Relaxed structures from a DFT study of a regular Si-Si bond near the interface of Si4O5N2 on Si(001)

They can include metastable forms and reference structures, such as a clean host or a free molecule. Learned potentials proposed many of the starting structures, and made any amorphous part.

A reaction's end (H8N22O54Si154), relaxed in r2SCAN:
238
Lattice="11.5491 0 0 0 11.5491 0 -0.5436 -0.5228 28.8671" pbc="T T T"
O 10.913 7.294 0.161
O 0.382 11.309 0.358
O 3.308 11.296 0.351
Si 10.289 11.403 0.52
Si 9.303 3.837 0.557
O 5.148 6.022 0.59
Si 4.952 11.246 0.636
Si 2.199 3.565 0.663
Si 4.575 7.535 0.652
Si 5.192 3.28 0.826
Si 9.47 7.444 1.005
Si 2.276 7.588 1.02
Si 1.848 11.336 1.147
Si 9.56 1.787 1.812
O 5.562 8.066 1.836
Si 5.473 5.233 2.035
Si 1.8 5.527 2.031
Si 9.546 9.569 1.973
Si 5.486 1.456 2.138
Si 1.84 1.826 2.234
Si 9.388 5.508 2.221
Si 5.542 9.655 2.293
Si 1.823 9.41 2.4
Si 7.584 1.718 3.265
Si 11.354 1.855 3.411
Si 7.396 5.596 3.411
Si 11.406 5.555 3.431
Si 7.617 9.641 3.403
Si 3.656 5.558 3.511
Si 11.337 9.447 3.521
Si 3.698 1.72 3.634
Si 3.698 9.556 3.749
Si 7.498 3.645 4.736
Si 7.501 7.597 4.709
Si 7.584 -0.07 4.822
Si 11.355 7.492 4.819
Si 11.363 11.444 4.784
Si 3.701 3.682 4.918
Si 11.379 3.698 4.861
Si 3.704 7.505 4.883
Si 3.644 11.443 5.054
Si 9.408 7.525 6.142
Si 9.479 -0.11 6.195
Si 1.747 3.679 6.238
Si 5.646 3.668 6.219
Si 9.415 3.696 6.165
Si 1.737 7.529 6.19
Si 5.645 7.547 6.192
Si 5.66 11.423 6.225
Si 1.668 11.431 6.255
Si 9.419 5.623 7.545
Si 1.709 9.471 7.537
Si 9.445 9.474 7.512
Si 1.725 1.777 7.614
Si 5.628 1.763 7.597
Si 9.456 1.789 7.573
Si 1.746 5.623 7.581
Si 5.65 5.62 7.559
Si 5.62 9.477 7.554
Si 3.681 1.75 8.923
Si 7.538 1.756 8.946
Si 3.698 5.629 8.919
Si 11.355 5.628 8.929
Si 3.65 9.493 8.871
Si 7.54 9.487 8.912
Si 11.358 9.482 8.905
Si 11.366 1.777 8.96
Si 7.535 5.625 8.954
Si -0.174 -0.164 10.313
Si 3.661 -0.171 10.285
Si 7.526 -0.163 10.322
Si -0.174 3.693 10.297
Si 3.685 3.674 10.263
Si 7.523 3.678 10.28
Si -0.173 7.584 10.274
Si 3.661 7.594 10.256
Si 7.533 7.58 10.283
Si 9.438 3.642 11.62
Si 1.772 3.656 11.638
Si 5.599 3.683 11.632
Si 9.464 7.605 11.632
Si 5.584 7.659 11.611
Si 1.765 -0.172 11.688
Si 5.566 -0.162 11.664
Si 9.457 -0.157 11.685
Si 1.748 7.559 11.656
Si 9.481 5.612 12.844
Si 5.537 5.694 12.849
Si 5.564 1.756 13.019
Si 1.756 5.586 12.964
Si 1.747 1.754 13.061
Si 9.444 1.759 13.058
Si 1.804 9.462 13.082
Si 5.616 9.522 13.113
Si 9.45 9.493 13.078
Si 7.516 5.774 14.044
Si -0.213 5.437 14.25
Si 3.695 5.671 14.31
Si -0.184 1.708 14.443
Si 7.481 1.723 14.384
Si 3.675 1.811 14.439
Si -0.152 9.42 14.403
Si 3.713 9.458 14.529
Si 7.557 9.625 14.518
Si 7.328 3.858 15.288
Si -0.125 7.362 15.528
Si 7.528 7.548 15.592
Si 3.612 3.806 15.75
Si -0.185 -0.236 15.815
Si 3.737 -0.102 15.819
Si -0.264 3.612 15.837
Si 3.733 7.472 15.874
Si 7.622 -0.015 16.062
Si 9.066 3.857 16.75
Si 5.623 4.444 16.803
Si 9.486 7.082 16.775
Si 5.778 6.798 16.95
Si 1.684 6.875 16.927
Si 1.748 0.178 17.026
H 1.732 1.676 17.037
Si 1.702 4.369 17.067
Si 5.581 -0.044 17.315
N 9.284 5.426 17.413
Si 9.68 -0.039 17.484
O 8.303 2.757 17.782
O 1.37 7.838 18.229
O 5.362 10.108 18.214
N 5.65 1.342 18.433
O 6.042 3.953 18.35
N 9.771 7.632 18.414
O 10.238 1.115 18.546
O 6.277 6.975 18.509
O 9.472 10.232 18.465
Si 6.902 2.597 18.61
O 1.98 3.708 18.554
Si 9.697 6.004 18.948
Si 1.842 -0.056 19.36
Si 9.384 8.932 19.423
O 11.127 5.437 19.461
N 3.558 -0.108 19.618
O 3.414 8.661 19.566
Si 4.426 9.935 19.556
Si 1.804 8.369 19.686
Si 4.538 1.316 19.795
Si 7.131 7.06 19.887
Si 10.865 1.318 20.049
N 1.043 1.483 19.957
Si 1.92 3.035 20.033
N 7.795 8.662 20.015
N 1.18 9.985 20.042
O 7.405 2.317 20.114
N 8.479 5.924 20.123
N 3.482 2.522 20.573
O 1.351 7.098 20.679
O 7.559 -0.303 20.805
Si 0.439 5.698 20.819
O 10.369 9.017 20.763
O 5.41 9.702 20.818
O 10.607 -0.013 20.924
O 10.145 2.497 20.908
H 6.138 6.832 20.938
O 1.32 4.291 20.977
Si 7.015 9.743 21.071
Si 7.047 1.181 21.238
Si -0.1 10.183 21.177
N 5.367 1.153 21.347
Si 9.006 5.649 21.731
N 10.742 5.869 22.03
H 2.899 0.522 22.092
Si 3.88 1.61 22.076
O 8.606 4.161 22.219
Si 9.241 2.68 22.269
O 7.993 1.65 22.462
O 8.095 6.701 22.561
O 7.319 9.277 22.607
O 0.565 10.341 22.657
Si 7.229 7.825 23.323
O 5.64 7.439 23.371
O 3.955 2.05 23.645
O 10.15 2.487 23.58
H 1.237 4.718 23.742
Si 10.955 6.167 23.718
O 10.797 7.753 24.07
Si 1.008 10.892 24.144
H 7.069 4.391 24.337
N 0.858 5.468 24.307
O 3.227 8.104 24.337
O 2.51 -0.055 24.373
O 0.03 0.559 24.539
O 9.642 5.542 24.461
Si 4.707 7.525 24.691
Si 3.583 1.048 24.916
Si 10.493 1.677 24.932
N 7.834 7.76 24.925
N 0.875 9.495 25.124
N 7.105 4.963 25.17
Si 8.38 6.095 25.32
Si 10.903 8.763 25.342
O 4.911 0.276 25.429
O 4.597 6.04 25.377
O 9.788 9.925 25.434
Si 2.193 8.512 25.542
O 9.226 0.935 25.621
N 5.377 8.632 25.826
O 11.053 2.773 25.971
Si 1.344 5.558 25.963
Si 7.059 8.844 26.041
N 7.276 10.566 26.033
O 3.038 1.977 26.124
Si 5.73 5.157 26.169
O 1.803 7.087 26.212
Si 8.906 11.026 26.254
O 2.475 4.486 26.402
Si 5.931 -0.071 26.662
O 10.879 7.922 26.719
O 2.954 9.387 26.658
N 5.097 3.686 26.799
N 8.865 6.165 26.945
Si 3.404 3.304 27.016
N -0.003 5.261 27.002
H 1.106 -0.131 27.065
H 1.164 0.607 27.094
Si 4.45 9.111 27.177
O 6.491 1.31 27.304
Si -0.394 3.619 27.339
O 6.29 6.047 27.419
Si 10.455 6.518 27.423
O 7.454 8.392 27.559
O 9.237 11.008 27.846
Si 6.075 2.762 27.932
N 5.096 10.547 27.888
Si 7.624 6.804 27.952
O 0.715 2.854 28.218
O 4.371 7.895 28.223
O 9.867 3.575 28.28
O 7.419 3.462 28.494
H 1.207 7.312 28.534
N 3.187 2.989 28.729

A reaction's end (H8N22O54Si154), relaxed in r2SCAN:
238
Lattice="11.5491 0 0 0 11.5491 0 -0.5436 -0.5228 28.8671" pbc="T T T"
O 10.915 7.294 0.158
O 3.305 11.319 0.326
O 0.423 11.351 0.296
H 7.636 11.033 0.377
Si 10.331 11.415 0.492
Si 9.3 3.842 0.569
O 5.149 6.029 0.588
Si 4.575 7.542 0.645
Si 4.946 11.258 0.615
Si 2.195 3.56 0.655
H 7.707 0.124 0.755
Si 5.194 3.287 0.825
Si 9.475 7.45 1.005
Si 2.276 7.591 1.012
Si 1.858 11.351 1.131
Si 9.58 1.791 1.814
O 5.566 8.077 1.825
Si 5.473 5.241 2.033
Si 1.796 5.529 2.022
Si 9.58 9.576 1.97
Si 5.485 1.462 2.135
Si 1.846 1.83 2.237
Si 9.381 5.516 2.228
Si 5.552 9.666 2.28
Si 1.831 9.421 2.385
Si 7.59 1.728 3.265
Si 11.363 1.86 3.417
Si 7.392 5.606 3.416
Si 11.407 5.559 3.428
Si 7.632 9.646 3.392
Si 3.653 5.563 3.504
Si 11.356 9.449 3.524
Si 3.703 1.728 3.635
Si 3.707 9.567 3.736
Si 7.5 3.653 4.737
Si 7.505 7.609 4.709
Si 7.589 -0.067 4.816
Si 11.362 7.494 4.819
Si 11.37 11.447 4.787
Si 3.704 3.69 4.917
Si 11.383 3.704 4.862
Si 3.706 7.515 4.874
Si 3.648 11.447 5.052
Si 9.412 7.531 6.141
Si 9.481 -0.106 6.194
Si 1.751 3.685 6.239
Si 5.648 3.674 6.218
Si 9.419 3.702 6.165
Si 1.743 7.533 6.189
Si 5.646 7.555 6.187
Si 5.664 11.427 6.222
Si 1.674 -0.114 6.255
Si 9.423 5.629 7.545
Si 1.712 9.475 7.537
Si 9.447 9.479 7.511
Si 1.729 1.782 7.614
Si 5.63 1.767 7.595
Si 9.458 1.794 7.572
Si 1.751 5.629 7.581
Si 5.653 5.627 7.556
Si 5.621 9.482 7.553
Si 3.684 1.755 8.923
Si 7.54 1.761 8.945
Si 3.702 5.634 8.919
Si 11.359 5.633 8.928
Si 3.652 9.497 8.872
Si 7.541 9.491 8.912
Si 11.36 9.486 8.905
Si 11.368 1.781 8.96
Si 7.537 5.631 8.953
Si -0.172 -0.16 10.313
Si 3.662 -0.166 10.285
Si 7.526 -0.158 10.322
Si -0.172 3.697 10.297
Si 3.688 3.679 10.264
Si 7.524 3.683 10.279
Si -0.171 7.588 10.275
Si 3.663 7.598 10.256
Si 7.534 7.584 10.283
Si 9.44 3.647 11.62
Si 1.774 3.661 11.638
Si 5.6 3.687 11.633
Si 9.465 7.609 11.631
Si 5.585 7.663 11.612
Si 1.766 -0.169 11.689
Si 5.567 -0.158 11.664
Si 9.458 -0.153 11.684
Si 1.75 7.562 11.657
Si 9.481 5.616 12.845
Si 5.538 5.698 12.851
Si 5.564 1.76 13.02
Si 1.756 5.59 12.965
Si 1.747 1.758 13.062
Si 9.444 1.763 13.058
Si 1.805 9.465 13.082
Si 5.616 9.526 13.114
Si 9.45 9.497 13.078
Si 7.516 5.777 14.046
Si -0.213 5.441 14.252
Si 3.694 5.676 14.312
Si -0.183 1.711 14.444
Si 7.481 1.727 14.385
Si 3.675 1.814 14.441
Si -0.151 9.422 14.401
Si 3.713 9.462 14.53
Si 7.556 9.628 14.518
Si 7.327 3.861 15.289
Si -0.127 7.366 15.53
Si 7.527 7.552 15.594
Si -0.185 -0.235 15.813
Si 3.735 -0.099 15.822
Si -0.265 3.615 15.839
Si 3.611 3.81 15.751
Si 3.732 7.476 15.877
Si 7.62 -0.012 16.062
Si 9.065 3.86 16.752
Si 5.622 4.447 16.805
Si 9.485 7.087 16.778
Si 1.681 6.882 16.932
Si 1.746 0.176 17.03
H 1.73 1.675 17.043
Si 5.777 6.801 16.951
Si 1.7 4.374 17.068
Si 5.579 -0.042 17.318
N 9.283 5.431 17.414
Si 9.678 -0.039 17.48
O 8.302 2.762 17.786
O 1.364 7.845 18.233
O 5.359 10.11 18.217
N 5.649 1.343 18.437
O 6.039 3.955 18.352
N 9.768 7.635 18.419
O 10.24 1.12 18.534
O 6.276 6.977 18.51
O 9.467 10.236 18.467
Si 6.9 2.6 18.614
O 1.978 3.711 18.554
Si 9.695 6.006 18.95
Si 1.84 -0.055 19.365
Si 9.38 8.936 19.426
O 11.127 5.44 19.46
N 3.556 -0.105 19.622
O 3.408 8.665 19.569
Si 4.423 9.937 19.559
Si 1.799 8.373 19.692
Si 4.537 1.319 19.799
Si 7.129 7.06 19.889
Si 10.862 1.324 20.038
N 1.041 1.486 19.956
Si 1.918 3.038 20.033
N 7.792 8.663 20.019
O 7.402 2.318 20.117
N 8.476 5.921 20.125
N 1.178 9.99 20.056
N 3.48 2.525 20.574
O 1.347 7.1 20.683
O 7.552 -0.304 20.812
Si 0.437 5.698 20.82
O 10.364 9.025 20.768
O 5.405 9.701 20.821
O 10.594 -0.005 20.911
O 10.142 2.505 20.895
H 6.136 6.831 20.939
O 1.318 4.292 20.977
Si 7.01 9.742 21.076
Si 7.045 1.183 21.243
Si -0.111 10.196 21.182
N 5.364 1.159 21.354
Si 9.003 5.643 21.732
N 10.738 5.863 22.029
H 2.896 0.524 22.092
Si 3.873 1.616 22.078
O 8.612 4.154 22.227
Si 9.249 2.674 22.264
O 7.998 1.648 22.463
O 8.093 6.695 22.563
O 7.313 9.272 22.611
O 0.535 10.38 22.669
Si 7.224 7.817 23.323
O 5.636 7.427 23.367
O 3.933 2.061 23.647
O 10.178 2.457 23.56
H 1.227 4.702 23.737
Si 10.95 6.157 23.717
O 10.793 7.743 24.063
Si 1.003 10.896 24.161
H 7.068 4.381 24.341
N 0.851 5.452 24.302
O 3.219 8.09 24.327
O 2.512 -0.064 24.37
O 9.637 5.535 24.463
O 0.053 0.562 24.627
Si 4.7 7.516 24.684
Si 3.578 1.046 24.912
Si 10.484 1.676 24.939
N 7.825 7.752 24.928
N 0.867 9.485 25.115
N 7.101 4.956 25.172
Si 8.376 6.089 25.322
Si 10.895 8.757 25.331
O 4.923 0.282 25.395
O 4.593 6.034 25.377
O 9.778 9.919 25.407
Si 2.182 8.498 25.529
O 9.201 0.929 25.589
N 5.367 8.63 25.815
O 10.999 2.789 25.979
Si 1.341 5.544 25.957
Si 7.048 8.837 26.04
N 7.272 10.559 26.038
O 3.033 1.948 26.14
Si 5.726 5.151 26.17
O 1.797 7.074 26.201
Si 8.905 11.021 26.235
O 2.47 4.466 26.389
Si 5.921 -0.072 26.641
O 2.935 9.376 26.645
O 10.87 7.92 26.711
N 5.092 3.679 26.795
N 8.862 6.163 26.947
Si 3.399 3.289 27.014
N -0.001 5.259 27.005
Si 4.431 9.112 27.16
O 6.48 1.304 27.295
Si -0.399 3.62 27.349
O 6.288 6.04 27.42
Si 10.455 6.516 27.421
O 7.438 8.389 27.562
O 9.28 11.011 27.815
Si 6.075 2.757 27.927
N 5.059 10.557 27.852
Si 7.62 6.801 27.954
O 0.718 2.836 28.204
O 4.367 7.901 28.214
O 9.884 3.603 28.319
O 7.43 3.444 28.482
H 1.21 7.316 28.526
N 3.187 2.99 28.73

A reaction's end (H8N22O54Si154), relaxed in r2SCAN:
238
Lattice="11.5491 0 0 0 11.5491 0 -0.5436 -0.5228 28.8671" pbc="T T T"
O 10.914 7.249 0.171
H 6.272 4.101 0.346
O 0.41 11.397 0.253
O 3.331 11.401 0.27
Si 9.281 3.735 0.534
Si 4.986 11.356 0.538
Si 10.312 11.406 0.463
Si 2.207 3.625 0.665
O 5.087 6.105 0.715
Si 4.544 7.625 0.675
Si 5.105 3.526 1.032
Si 9.465 7.427 1.001
Si 2.24 7.676 1
Si 1.868 11.421 1.069
Si 9.595 1.759 1.828
O 5.51 8.183 1.865
Si 9.559 9.579 1.937
Si 1.735 5.611 2.011
Si 5.526 1.564 2.092
Si 1.854 1.879 2.222
Si 5.304 5.429 2.247
Si 9.271 5.476 2.182
Si 5.535 9.782 2.27
Si 1.817 9.512 2.363
Si 7.599 1.768 3.27
Si 11.375 1.881 3.418
Si 11.321 5.582 3.392
Si 7.62 9.708 3.375
Si 7.339 5.663 3.461
Si 11.336 9.502 3.503
Si 3.722 1.813 3.611
Si 3.488 5.72 3.617
Si 3.681 9.676 3.728
Si 7.482 7.676 4.715
Si 11.359 -0.066 4.792
Si 7.584 -0.02 4.819
Si 7.482 3.695 4.751
Si 11.362 3.742 4.849
Si 11.321 7.535 4.79
Si 3.667 3.767 4.921
Si 3.637 7.658 4.933
Si 3.637 -0.005 5.048
Si 9.39 7.59 6.141
Si 5.652 -0.074 6.22
Si 9.472 -0.059 6.2
Si 1.72 3.729 6.243
Si 5.619 3.723 6.219
Si 9.404 3.743 6.166
Si 1.675 7.609 6.215
Si 5.617 7.616 6.191
Si 1.662 -0.059 6.257
Si 9.409 5.677 7.538
Si 9.432 9.528 7.52
Si 1.701 1.83 7.622
Si 5.609 1.813 7.595
Si 9.442 1.838 7.578
Si 1.727 5.68 7.579
Si 5.632 5.678 7.552
Si 1.676 9.54 7.558
Si 5.602 9.535 7.56
Si 3.663 1.791 8.923
Si 7.521 1.803 8.946
Si 3.682 5.674 8.916
Si 7.521 5.673 8.947
Si 11.34 5.675 8.931
Si 3.63 9.534 8.875
Si 7.524 9.534 8.916
Si 11.334 9.541 8.927
Si 11.347 1.821 8.972
Si -0.193 -0.114 10.333
Si 3.644 -0.131 10.287
Si 7.511 -0.118 10.326
Si -0.187 3.739 10.302
Si 3.673 3.715 10.261
Si 7.51 3.724 10.278
Si -0.184 7.628 10.279
Si 3.649 7.633 10.257
Si 7.521 7.622 10.281
Si 1.762 3.69 11.64
Si 5.586 3.718 11.631
Si 9.424 3.678 11.623
Si 9.451 7.638 11.633
Si 5.573 7.69 11.612
Si 1.753 -0.139 11.695
Si 5.551 -0.129 11.666
Si 9.438 -0.118 11.696
Si 1.738 7.59 11.659
Si 9.47 5.645 12.849
Si 5.527 5.725 12.852
Si 5.553 1.788 13.02
Si 1.749 5.616 12.968
Si 1.74 1.784 13.065
Si 9.431 1.794 13.066
Si 1.796 9.49 13.084
Si 9.438 9.523 13.08
Si 5.606 9.551 13.114
Si 7.504 5.797 14.05
Si -0.222 5.458 14.251
Si 3.688 5.695 14.316
Si -0.191 1.727 14.445
Si 7.468 1.746 14.388
Si 3.667 1.833 14.444
Si -0.16 9.44 14.4
Si 3.706 9.478 14.533
Si 7.546 9.643 14.52
Si 7.318 3.878 15.293
Si -0.131 7.383 15.528
Si 7.518 7.568 15.599
Si -0.19 -0.223 15.814
Si 3.731 -0.085 15.823
Si -0.268 3.628 15.837
Si 3.608 3.826 15.754
Si 3.728 7.491 15.884
Si 7.615 0.001 16.06
Si 9.063 3.867 16.747
Si 5.619 4.452 16.817
Si 9.48 7.096 16.772
Si 1.676 6.89 16.932
Si 1.743 0.178 17.033
Si 5.773 6.806 16.958
H 1.723 1.676 17.056
Si 1.698 4.381 17.07
Si 5.578 -0.038 17.317
N 9.291 5.438 17.402
Si 9.673 -0.037 17.481
O 8.306 2.768 17.785
O 1.355 7.848 18.237
O 5.367 10.109 18.213
N 5.652 1.342 18.439
O 6.044 3.951 18.361
N 9.771 7.637 18.413
O 10.242 1.116 18.537
O 1.982 3.704 18.549
O 6.281 6.968 18.516
O 9.452 10.236 18.465
Si 6.907 2.595 18.617
Si 9.712 6.006 18.938
Si 1.848 -0.064 19.369
O 11.146 5.443 19.447
Si 9.376 8.933 19.422
N 3.565 -0.112 19.62
O 3.414 8.659 19.555
Si 4.43 9.93 19.554
Si 1.806 8.368 19.693
Si 4.545 1.313 19.803
Si 7.144 7.038 19.89
Si 10.873 1.313 20.038
N 1.05 1.477 19.954
Si 1.928 3.028 20.028
N 7.795 8.645 20.023
O 7.418 2.289 20.114
N 8.497 5.9 20.113
N 1.188 9.983 20.067
N 3.487 2.516 20.575
O 1.362 7.092 20.683
O 7.554 -0.332 20.838
Si 0.454 5.688 20.811
O 10.365 9.014 20.759
O 5.406 9.684 20.82
O 10.605 -0.016 20.911
O 10.159 2.491 20.899
H 6.154 6.798 20.941
O 1.334 4.284 20.97
Si 7.009 9.713 21.088
Si 7.054 1.163 21.25
Si -0.111 10.178 21.182
N 5.372 1.156 21.359
Si 9.028 5.609 21.716
N 10.761 5.832 22.025
H 2.905 0.507 22.081
Si 3.875 1.604 22.08
O 8.629 4.127 22.221
Si 9.269 2.649 22.271
O 8.014 1.628 22.466
O 8.115 6.653 22.543
O 7.301 9.216 22.616
O 0.507 10.331 22.681
Si 7.234 7.752 23.312
O 5.651 7.345 23.369
O 10.201 2.431 23.565
O 3.911 2.043 23.654
H 1.312 4.704 23.723
Si 10.977 6.098 23.719
O 10.817 7.679 24.083
Si 0.995 10.846 24.165
O 2.492 -0.096 24.339
N 0.879 5.404 24.312
O 3.244 8.025 24.334
H 7.075 4.31 24.358
O 9.667 5.461 24.457
O 0.068 0.526 24.64
Si 4.722 7.448 24.692
Si 3.571 0.987 24.893
Si 10.493 1.636 24.94
N 7.852 7.657 24.908
N 0.902 9.43 25.121
N 7.133 4.874 25.195
O 4.886 0.121 25.263
Si 8.408 6.01 25.319
Si 10.934 8.696 25.345
O 4.628 5.972 25.4
O 9.832 9.864 25.42
O 9.218 0.859 25.549
Si 2.223 8.453 25.543
N 5.397 8.564 25.809
N 7.315 10.435 25.906
O 10.973 2.737 26.015
Si 1.376 5.496 25.966
Si 7.084 8.742 26.005
O 3.096 1.858 26.182
Si 5.758 5.085 26.191
O 1.845 7.025 26.224
Si 8.912 10.961 26.197
Si 5.984 -0.153 26.439
O 2.497 4.394 26.372
O 2.987 9.35 26.64
O 6.712 1.265 26.715
O 10.9 7.872 26.732
N 5.123 3.598 26.767
N 8.885 6.103 26.947
Si 3.435 3.233 27.028
N 0.026 5.222 27.009
Si 4.492 9.111 27.15
Si -0.389 3.59 27.366
Si 10.473 6.469 27.433
O 6.31 5.944 27.468
O 7.46 8.327 27.534
Si 6.15 2.485 27.635
N 5.15 10.589 27.789
O 9.2 10.981 27.805
Si 7.639 6.75 27.951
O 0.755 2.827 28.205
O 4.432 7.931 28.237
H 5.2 1.633 28.38
O 7.496 3.042 28.351
O 9.919 3.624 28.377
H 1.17 7.415 28.518
N 3.224 3.068 28.767

A reaction's end (H8N22O54Si154), relaxed in r2SCAN:
238
Lattice="11.5491 0 0 0 11.5491 0 -0.5436 -0.5228 28.8671" pbc="T T T"
O 10.915 7.294 0.158
O 3.306 11.319 0.325
O 0.422 11.35 0.296
H 7.631 11.033 0.385
Si 10.331 11.415 0.492
Si 9.3 3.842 0.569
O 5.149 6.028 0.587
Si 4.575 7.541 0.645
Si 4.946 11.257 0.615
Si 2.195 3.56 0.655
H 7.707 0.131 0.753
Si 5.194 3.286 0.825
Si 9.475 7.45 1.005
Si 2.276 7.59 1.012
Si 1.858 11.351 1.131
Si 9.58 1.791 1.814
O 5.566 8.076 1.825
Si 5.473 5.24 2.033
Si 1.796 5.528 2.021
Si 9.579 9.577 1.97
Si 5.485 1.461 2.135
Si 1.846 1.83 2.236
Si 9.381 5.516 2.228
Si 5.552 9.666 2.28
Si 1.831 9.421 2.385
Si 7.59 1.727 3.265
Si 11.364 1.86 3.417
Si 7.392 5.606 3.416
Si 11.407 5.559 3.428
Si 7.632 9.646 3.392
Si 3.653 5.563 3.504
Si 11.355 9.45 3.523
Si 3.703 1.727 3.635
Si 3.706 9.567 3.736
Si 7.5 3.653 4.737
Si 7.505 7.609 4.709
Si 7.589 -0.067 4.816
Si 11.362 7.494 4.818
Si 11.37 11.447 4.787
Si 3.704 3.69 4.917
Si 11.383 3.705 4.862
Si 3.706 7.515 4.873
Si 3.648 11.447 5.051
Si 9.413 7.531 6.14
Si 9.481 -0.106 6.194
Si 1.751 3.685 6.239
Si 5.647 3.674 6.218
Si 9.419 3.702 6.165
Si 1.743 7.533 6.189
Si 5.646 7.555 6.187
Si 5.664 11.427 6.222
Si 1.674 -0.114 6.255
Si 9.423 5.629 7.544
Si 1.712 9.475 7.537
Si 9.447 9.479 7.511
Si 1.728 1.782 7.614
Si 5.63 1.767 7.594
Si 9.458 1.794 7.572
Si 1.75 5.629 7.581
Si 5.653 5.627 7.556
Si 5.621 9.482 7.553
Si 3.684 1.755 8.923
Si 7.54 1.761 8.945
Si 3.702 5.634 8.919
Si 11.359 5.633 8.928
Si 3.652 9.497 8.872
Si 7.541 9.491 8.911
Si 11.36 9.486 8.905
Si 11.368 1.781 8.96
Si 7.537 5.631 8.952
Si -0.172 -0.16 10.313
Si 3.662 -0.166 10.285
Si 7.526 -0.158 10.321
Si -0.172 3.697 10.296
Si 3.688 3.679 10.263
Si 7.524 3.683 10.279
Si -0.171 7.589 10.274
Si 3.663 7.598 10.256
Si 7.534 7.585 10.282
Si 9.439 3.647 11.62
Si 1.774 3.661 11.638
Si 5.6 3.688 11.632
Si 9.465 7.609 11.631
Si 5.585 7.663 11.612
Si 1.766 -0.168 11.688
Si 5.567 -0.158 11.664
Si 9.458 -0.152 11.684
Si 1.75 7.562 11.656
Si 9.481 5.617 12.845
Si 5.538 5.699 12.851
Si 5.564 1.76 13.02
Si 1.756 5.59 12.965
Si 1.747 1.758 13.062
Si 9.444 1.763 13.058
Si 1.805 9.465 13.082
Si 5.616 9.526 13.113
Si 9.45 9.497 13.077
Si 7.516 5.778 14.046
Si -0.213 5.441 14.252
Si 3.694 5.676 14.312
Si -0.184 1.711 14.444
Si 7.48 1.727 14.385
Si 3.674 1.815 14.441
Si -0.151 9.422 14.401
Si 3.713 9.462 14.53
Si 7.556 9.628 14.518
Si 7.327 3.861 15.289
Si -0.127 7.366 15.53
Si 7.528 7.552 15.594
Si -0.185 -0.235 15.813
Si 3.735 -0.098 15.822
Si -0.265 3.615 15.838
Si 3.61 3.81 15.751
Si 3.732 7.477 15.877
Si 7.62 -0.012 16.061
Si 9.065 3.861 16.752
Si 5.621 4.447 16.805
Si 9.485 7.087 16.778
Si 1.682 6.882 16.932
Si 1.746 0.176 17.03
H 1.729 1.675 17.044
Si 5.777 6.801 16.951
Si 1.7 4.374 17.068
Si 5.579 -0.041 17.318
N 9.283 5.431 17.414
Si 9.678 -0.039 17.48
O 8.302 2.762 17.785
O 1.364 7.845 18.233
O 5.36 10.11 18.217
N 5.649 1.344 18.437
O 6.039 3.955 18.352
N 9.768 7.635 18.419
O 10.24 1.12 18.533
O 6.276 6.977 18.51
O 9.467 10.236 18.466
Si 6.9 2.6 18.613
O 1.978 3.711 18.554
Si 9.695 6.007 18.95
Si 1.84 -0.055 19.365
Si 9.38 8.937 19.426
O 11.127 5.44 19.46
N 3.556 -0.105 19.622
O 3.408 8.666 19.569
Si 4.423 9.937 19.559
Si 1.799 8.373 19.692
Si 4.537 1.319 19.799
Si 7.129 7.06 19.889
Si 10.863 1.324 20.038
N 1.041 1.487 19.956
Si 1.918 3.038 20.033
N 7.792 8.663 20.019
O 7.402 2.318 20.117
N 8.477 5.921 20.125
N 1.178 9.99 20.057
N 3.48 2.525 20.574
O 1.347 7.1 20.683
O 7.553 -0.304 20.812
Si 0.437 5.698 20.82
O 10.364 9.026 20.768
O 5.405 9.702 20.821
O 10.595 -0.005 20.911
O 10.142 2.505 20.894
H 6.136 6.831 20.939
O 1.319 4.293 20.977
Si 7.01 9.742 21.076
Si 7.045 1.183 21.243
Si -0.111 10.196 21.182
N 5.364 1.159 21.353
Si 9.004 5.644 21.732
N 10.739 5.863 22.029
H 2.896 0.525 22.092
Si 3.873 1.616 22.078
O 8.612 4.155 22.227
Si 9.249 2.674 22.264
O 7.998 1.648 22.462
O 8.093 6.695 22.562
O 7.313 9.272 22.611
O 0.535 10.38 22.669
Si 7.224 7.817 23.323
O 5.636 7.427 23.367
O 3.934 2.061 23.647
O 10.179 2.457 23.559
H 1.227 4.702 23.737
Si 10.95 6.157 23.717
O 10.794 7.743 24.064
Si 1.003 10.896 24.161
H 7.068 4.381 24.341
N 0.851 5.453 24.303
O 3.219 8.09 24.327
O 2.512 -0.064 24.37
O 9.638 5.535 24.463
O 0.053 0.562 24.628
Si 4.7 7.516 24.684
Si 3.578 1.046 24.912
Si 10.484 1.676 24.938
N 7.826 7.752 24.928
N 0.868 9.486 25.115
N 7.102 4.956 25.172
Si 8.376 6.089 25.323
Si 10.895 8.757 25.332
O 4.923 0.282 25.395
O 4.593 6.034 25.377
O 9.778 9.919 25.408
Si 2.183 8.498 25.529
O 9.201 0.929 25.588
N 5.367 8.629 25.816
O 10.998 2.789 25.979
Si 1.341 5.544 25.957
Si 7.048 8.837 26.04
N 7.272 10.558 26.037
O 3.033 1.948 26.139
Si 5.726 5.151 26.17
O 1.797 7.074 26.202
Si 8.905 11.021 26.234
O 2.47 4.466 26.389
Si 5.922 -0.072 26.642
O 2.936 9.376 26.645
O 10.87 7.921 26.712
N 5.092 3.678 26.795
N 8.862 6.163 26.948
Si 3.399 3.289 27.014
N -0.001 5.259 27.005
Si 4.431 9.111 27.16
O 6.481 1.304 27.296
Si -0.399 3.62 27.349
O 6.288 6.04 27.42
Si 10.455 6.516 27.421
O 7.438 8.389 27.562
O 9.28 11.012 27.815
Si 6.075 2.757 27.927
N 5.06 10.556 27.852
Si 7.62 6.801 27.954
O 0.718 2.836 28.203
O 4.366 7.9 28.214
O 9.884 3.603 28.32
O 7.43 3.444 28.481
H 1.21 7.315 28.526
N 3.188 2.99 28.729
